Relaxed structures from a DFT study of Fe on Ga's site in InGaZnO4 (P2/m); Ga and Zn ordered in rows

They can include metastable forms, forms that only their symmetry keeps from distorting, and reference structures, such as a clean host or a free molecule. Many lattices were held, and may come from another functional. Learned potentials proposed many of the starting structures, and made any amorphous part.

A supercell with the defect (1 Fe, 23 Ga, 24 In, 96 O and 24 Zn atoms, net moment 5 μB), relaxed in HSE06:
168
Lattice="-6.6269 -7.6318 8.5523 -6.6422 7.5823 -8.6074 -3.3892 -9.5682 -8.6349" pbc="T T T"
O -9.955 -1.981 -14.945
Ga -8.344 -2.932 -14.738
O -13.343 -5.801 -12.827
O -6.708 -5.778 -12.796
O -8.357 -2.925 -12.794
O -10.01 -0.069 -12.778
O -10.003 -5.775 -12.689
O -11.65 -2.92 -12.687
O -8.314 2.811 -12.661
In -11.678 -4.839 -11.694
In -8.359 -4.828 -11.68
In -10.008 -1.975 -11.67
In -6.691 -1.961 -11.667
In -8.339 0.895 -11.659
O -11.705 -6.758 -10.699
O -6.717 -3.879 -10.671
O -8.363 -1.026 -10.667
O -8.362 -6.731 -10.564
O -10.011 -3.879 -10.561
Ga -13.358 -9.617 -8.651
Zn -11.678 -6.743 -8.713
Zn -5.044 -6.711 -8.686
Zn -6.692 -3.859 -8.686
Zn -8.339 -1.007 -8.682
Ga -6.721 -9.589 -8.622
Ga -8.372 -6.736 -8.621
Ga -10.021 -3.883 -8.618
Ga -5.032 -1.002 -8.595
Ga -6.68 1.852 -8.593
O -13.396 -7.735 -8.447
O -6.76 -7.708 -8.421
O -8.408 -4.854 -8.417
O -10.056 -2 -8.418
O -6.716 3.734 -8.392
O -9.971 -7.659 -8.323
O -11.62 -4.806 -8.32
O -4.985 -4.774 -8.3
O -6.631 -1.923 -8.293
O -8.279 0.93 -8.294
O -13.378 -9.63 -6.488
O -6.739 -9.6 -6.459
O -15.011 -6.764 -6.486
O -8.395 -6.747 -6.461
O -10.041 -3.893 -6.461
O -11.687 -1.038 -6.461
O -9.953 -9.552 -6.364
O -11.601 -6.699 -6.364
O -3.408 -3.867 -6.432
O -13.249 -3.843 -6.363
O -5.052 -1.012 -6.433
O -6.699 1.84 -6.434
O -8.347 4.691 -6.434
O -4.995 -6.65 -6.338
O -6.621 -3.81 -6.335
O -8.265 -0.962 -6.337
O -9.911 1.89 -6.337
O -4.919 4.759 -6.309
Ga -8.339 -10.522 -6.162
Ga -9.991 -7.671 -6.16
Ga -11.64 -4.817 -6.161
Zn -11.67 -10.544 -6.097
Zn -5.037 -10.526 -6.066
Zn -13.315 -7.693 -6.096
Zn -6.691 -7.662 -6.066
Fe -3.361 -7.649 -6.136
Zn -8.334 -4.809 -6.069
Ga -5.013 -4.779 -6.129
Zn -9.981 -1.956 -6.069
Ga -6.652 -1.931 -6.132
Ga -8.299 0.919 -6.134
Zn -3.346 -1.931 -6.042
Zn -4.993 0.924 -6.041
Zn -6.64 3.776 -6.041
O -8.349 -10.527 -4.219
O -9.998 -7.675 -4.218
O -11.647 -4.822 -4.218
O -5.013 -4.793 -4.185
O -13.294 -1.967 -4.218
O -6.66 -1.938 -4.189
O -8.306 0.914 -4.191
O -9.995 -13.382 -4.111
O -11.643 -10.528 -4.111
O -13.294 -7.674 -4.109
O -6.655 -7.647 -4.079
O -8.304 -4.794 -4.083
O -9.952 -1.94 -4.083
O -3.318 -1.915 -4.055
O -11.6 0.914 -4.084
O -4.966 0.94 -4.055
In -11.669 -12.446 -3.114
In -8.352 -12.432 -3.106
In -10 -9.579 -3.102
In -6.683 -9.566 -3.086
In -11.649 -6.726 -3.102
In -8.332 -6.713 -3.087
In -5.017 -6.698 -3.062
In -13.297 -3.871 -3.102
In -9.979 -3.859 -3.088
In -6.663 -3.844 -3.072
In -3.345 -3.832 -3.059
In -11.627 -1.005 -3.087
In -8.309 -0.991 -3.073
In -4.992 -0.978 -3.06
In -9.956 1.862 -3.078
In -6.64 1.876 -3.058
In -1.675 -0.967 -3.046
In -3.322 1.887 -3.045
O -11.695 -14.364 -2.12
O -6.711 -11.486 -2.092
O -8.358 -8.631 -2.092
O -10.006 -5.777 -2.093
O -3.372 -5.748 -2.06
O -11.653 -2.924 -2.094
O -5.02 -2.895 -2.063
O -6.667 -0.042 -2.064
O -8.352 -14.336 -1.991
O -10.001 -11.483 -1.987
O -11.65 -8.63 -1.985
O -5.02 -8.606 -1.951
O -13.299 -5.775 -1.984
O -6.667 -5.749 -1.954
O -8.312 -2.896 -1.957
O -9.959 -0.041 -1.959
O -1.677 -2.872 -1.93
O -3.325 -0.017 -1.93
Ga -8.361 -14.341 -0.053
Zn -6.684 -11.47 -0.105
Zn -8.331 -8.615 -0.106
Zn -9.977 -5.762 -0.107
Zn -3.345 -5.735 -0.074
Zn -11.624 -2.911 -0.108
Zn -4.991 -2.88 -0.078
Zn -6.638 -0.028 -0.078
Ga -10.013 -11.488 -0.044
Ga -5.027 -8.61 -0.01
Ga -6.674 -5.755 -0.011
Ga -8.32 -2.901 -0.015
Ga -1.685 -2.876 0.013
O -9.959 -15.265 0.244
O -8.402 -12.462 0.161
O -10.048 -9.606 0.162
O -11.695 -6.752 0.161
O -5.062 -6.728 0.189
O -6.709 -3.872 0.19
O -8.356 -1.019 0.188
O -1.722 -0.994 0.214
O -6.626 -9.534 0.288
O -8.271 -6.679 0.286
O -9.917 -3.827 0.284
O -3.285 -3.797 0.314
O -11.563 -0.975 0.279
O -4.931 -0.943 0.316
O -6.693 -5.766 2.146
O -8.34 -2.913 2.146
O -8.255 -8.572 2.245
O -9.901 -5.72 2.244
O -4.915 -2.837 2.272
Ga -6.644 -9.544 2.447
Ga -8.29 -6.691 2.448
Ga -9.934 -3.84 2.448
Zn -8.325 -12.412 2.512
Zn -4.986 -6.684 2.538
Zn -6.633 -3.829 2.538
Ga -3.305 -3.81 2.473
O -8.299 -6.695 4.39
In -6.632 -5.732 5.52
O -6.658 -7.651 6.515
Zn -6.628 -7.64 8.5
